Relaxed surfaces of SbTaO4 (Pna21)

Miller indices refer to the conventional cell with roughly a = 5.5 Å, b = 4.9 Å, c = 11.8 Å. A slab's termination, or an adsorbate's site, needn't be the most stable one. Unless it was free, the lattice is the bulk crystal's, which may come from another functional.

A (001) slab (16 O, 4 Sb and 4 Ta atoms), relaxed in r2SCAN with the first 6 atoms held:
24
Lattice="4.9314 0 0 0 5.5437 0 0 0 26.7986" pbc="T T F"
O 3.283 0.965 12.169
O 4.114 3.737 12.169
Sb 4.692 0.18 13.399
Sb 2.705 2.952 13.399
O 4.121 1.935 14.42
O 3.276 4.707 14.42
Sb 2.493 2.538 7.957
O 1.813 0.808 8.542
O 0.929 3.454 8.628
O 3.473 2.36 9.699
O 3.879 5.012 9.815
Ta 2.472 0.548 10.359
Ta 0.106 3.433 10.38
O 1.063 1.945 11.022
O 1.381 4.734 11.089
O 1.026 3.805 15.643
O 1.458 1.032 15.684
Ta 4.924 2.374 16.28
Ta 2.38 5.049 16.278
O 3.45 3.391 16.769
O 4.004 0.5 16.919
O 0.595 2.16 18.122
O 1.631 5.085 18.066
Sb 0.012 0.392 18.695

A (010) slab (48 O, 12 Sb and 12 Ta atoms), relaxed in r2SCAN:
72
Lattice="5.5437 0 0 0 11.8986 0 0 0 31.6807" pbc="T T F"
Sb 5.092 7.069 7.703
O 4.551 2.703 8.341
O 1.317 7.56 8.453
O 4.608 8.626 8.812
O 4.853 5.599 8.999
Ta 4.867 3.8 9.664
Sb 3.283 0.052 9.872
Ta 0.693 8.688 9.938
O 0.962 10.547 10.211
O 4.855 0.977 10.569
O 0.937 3.464 10.579
O 2.315 8.114 10.845
O 3.539 3.587 10.988
O 2.087 0.991 11.21
O 3.745 10.533 11.227
O 5.192 8.028 11.362
Sb 0.417 11.843 11.786
Ta 2.09 2.97 12.112
Ta 3.439 8.882 12.168
Sb 5.327 5.954 12.426
O 1.84 4.685 12.964
O 0.498 2.23 13.075
O 3.617 6.953 13.062
O 2.044 9.411 13.284
O 3.286 2.26 13.458
O 4.797 9.407 13.574
O 0.856 6.954 13.807
O 4.605 4.707 13.898
Sb 2.585 5.877 14.412
Ta 4.879 2.891 14.531
Ta 0.665 8.856 14.672
Sb 2.94 11.846 14.858
O 4.749 0.935 15.334
O 1.008 10.608 15.479
O 2.351 8.125 15.624
O 0.782 3.279 15.7
O 3.554 3.279 15.981
O 5.123 8.125 16.057
O 3.779 10.608 16.201
O 1.977 0.935 16.347
Sb 0.168 11.846 16.823
Ta 3.437 8.856 17.008
Ta 2.108 2.891 17.149
Sb 5.357 5.877 17.269
O 1.833 4.707 17.782
O 3.628 6.954 17.874
O 2.025 9.407 18.107
O 0.514 2.26 18.222
O 4.816 9.411 18.397
O 3.27 2.23 18.605
O 0.845 6.953 18.619
O 4.612 4.685 18.717
Sb 2.555 5.954 19.254
Ta 0.668 8.882 19.513
Ta 4.862 2.97 19.568
Sb 3.188 11.843 19.895
O 2.42 8.028 20.319
O 4.859 0.991 20.47
O 0.974 10.533 20.453
O 0.767 3.587 20.692
O 5.087 8.114 20.836
O 2.083 0.977 21.112
O 3.709 3.464 21.101
O 3.734 10.547 21.47
Ta 3.465 8.688 21.743
Sb 0.511 0.052 21.809
Ta 2.095 3.8 22.017
O 2.081 5.599 22.682
O 1.836 8.626 22.869
O 4.088 7.56 23.228
O 1.779 2.703 23.339
Sb 2.32 7.069 23.978

A (001) slab (16 O, 4 Sb and 4 Ta atoms), relaxed in r2SCAN with the first 10 atoms held:
24
Lattice="4.9314 0 0 0 5.5437 0 0 0 25.5886" pbc="T T F"
Sb 4.692 0.18 11.168
Sb 2.705 2.952 11.168
O 4.121 1.935 12.189
O 3.276 4.707 12.189
O 1.027 0.441 13.399
O 1.438 3.213 13.399
Ta 0.045 2.102 14.119
Ta 2.42 4.874 14.119
O 3.565 0.74 14.599
O 3.832 3.512 14.599
O 3.639 2.174 7.295
O 3.758 4.946 7.295
Ta 2.602 0.727 8.091
Ta 4.795 3.499 8.091
O 1.185 2.065 8.187
O 1.281 4.837 8.187
O 3.207 0.829 9.858
O 4.19 3.601 9.858
O 0.87 1.873 15.781
O 1.596 4.645 15.781
Sb 2.17 2.301 17.258
Sb 0.296 5.073 17.258
O 1.615 0.658 18.152
O 0.851 3.43 18.152

A (011) slab (48 O, 12 Sb and 12 Ta atoms), relaxed in r2SCAN with the first 28 atoms held:
72
Lattice="5.5437 0 0 0 12.8801 0 0 0 28.3209" pbc="T T F"
O 0.74 3.743 11.76
O 2.032 10.183 11.76
O 3.512 3.641 12.006
O 4.804 10.081 12.006
Ta 2.102 2.759 12.88
Ta 0.67 9.199 12.88
O 0.441 1.718 13.511
O 2.331 8.158 13.511
O 3.213 1.561 13.891
O 5.103 8.001 13.891
Sb 5.364 5.455 14.207
Sb 2.952 11.895 14.207
O 1.807 4.097 14.27
O 0.965 10.537 14.27
O 4.579 3.779 15.037
O 3.737 10.219 15.037
Ta 4.874 1.85 15.074
O 3.609 6.18 15.125
Ta 3.442 8.29 15.074
O 4.707 12.62 15.125
O 0.837 5.856 15.906
O 1.935 12.296 15.906
Sb 2.592 4.695 16.042
Sb 0.18 11.135 16.042
O 0.74 1.855 16.315
O 2.032 8.295 16.315
O 3.512 1.753 16.561
O 4.804 8.193 16.561
O 2.249 4.854 6.964
O 0.523 11.294 6.964
Ta 1.981 4.484 8.628
Ta 0.79 10.924 8.628
O 0.314 3.661 8.903
O 2.458 10.101 8.903
O 3.239 3.24 9.347
O 5.076 9.68 9.347
Sb 3.063 0.944 9.613
Sb 5.252 7.384 9.613
O 1.851 6.1 9.659
O 0.921 12.54 9.659
O 4.519 5.631 10.453
O 3.796 12.071 10.453
O 4.741 1.625 10.626
Ta 4.842 3.742 10.579
O 3.575 8.065 10.626
Ta 3.473 10.182 10.579
O 1.989 1.331 11.299
O 0.783 7.772 11.299
Sb 0.267 0.186 11.527
Sb 2.505 6.626 11.527
Ta 2.144 0.893 17.488
Ta 0.628 7.333 17.488
O 2.289 6.179 18.018
O 0.483 12.62 18.018
O 5.058 6.172 18.486
O 3.258 12.612 18.486
O 1.792 2.101 18.909
O 0.979 8.541 18.909
Sb 5.109 3.514 19.27
Sb 3.206 9.954 19.27
Ta 3.304 6.372 19.562
Ta 5.011 12.812 19.562
O 4.311 1.735 19.78
O 4.005 8.175 19.78
O 3.701 4.625 20.194
O 4.615 11.065 20.194
O 0.844 0.373 20.795
O 1.928 6.813 20.795
Sb 1.97 2.031 20.938
O 0.629 3.456 20.904
Sb 0.802 8.471 20.938
O 2.143 9.896 20.904

A (110) slab (48 O, 12 Sb and 12 Ta atoms), relaxed in r2SCAN with the first 26 atoms held:
72
Lattice="7.4197 0 0 0 11.8986 0 0 0 25.8346" pbc="T T F"
Sb 0.294 0.055 11.015
Sb 7.126 6.004 11.135
Sb 3.685 0.055 11.374
O 2.698 8.235 11.55
O 5.959 9.435 11.604
O 5.603 4.774 11.665
O 1.984 1.076 11.756
O 7.066 2.286 12.136
Ta 5.31 3.006 12.438
Ta 1.54 3.006 12.506
O 3.355 3.486 12.587
O 0.807 4.774 12.887
O 6.945 7.025 12.868
O 3.335 10.723 12.948
O 4.617 1.076 12.966
O 0.787 9.435 13.247
Ta 2.602 8.955 13.329
Ta 6.251 8.955 13.397
O 4.496 8.235 13.699
O 2.158 7.025 14.079
O 5.603 3.486 14.231
O 5.958 10.723 14.17
O 1.444 2.286 14.285
Sb 0.457 6.004 14.461
Sb 4.436 0.055 14.7
Sb 3.848 6.004 14.819
Sb 3.185 5.86 7.543
Sb 7.044 11.876 7.735
O 5.838 8.289 7.811
O 5.371 1.071 7.867
O 1.615 4.726 7.908
O 1.592 9.855 7.895
O 2.922 2.362 8.286
O 6.745 3.249 8.432
O 4.385 4.621 8.447
Ta 4.831 2.703 8.688
Ta 1.202 3.105 8.798
O 0.607 1.051 9.186
O 2.821 6.996 9.159
O 6.54 10.796 9.264
Ta 2.047 9.142 9.438
Ta 5.869 8.9 9.45
O 3.988 9.399 9.544
O 0.364 8.276 9.918
O 5.409 7.076 10.435
O 4.797 2.314 10.476
O 1.437 3.563 10.538
O 1.808 10.738 10.567
Sb 3.599 6.478 10.964
Sb 0.543 0.528 14.871
O 2.334 4.789 15.267
O 2.705 9.512 15.296
O 6.153 1.127 15.4
O 6.765 8.263 15.358
O 3.778 2.327 15.917
O 0.154 3.449 16.291
Ta 5.693 2.95 16.385
Ta 2.095 3.193 16.397
O 5.022 4.847 16.571
O 3.536 7 16.648
O 1.321 1.047 16.676
Ta 2.94 9.055 17.036
Ta 6.731 8.652 17.146
O 4.817 9.198 17.403
O 7.177 10.57 17.388
O 1.22 8.311 17.549
O 2.55 3.906 17.939
O 2.527 10.675 17.927
O 5.724 2.339 18.024
O 6.191 7.02 17.968
Sb 4.518 5.927 18.1
Sb 0.957 11.81 18.292
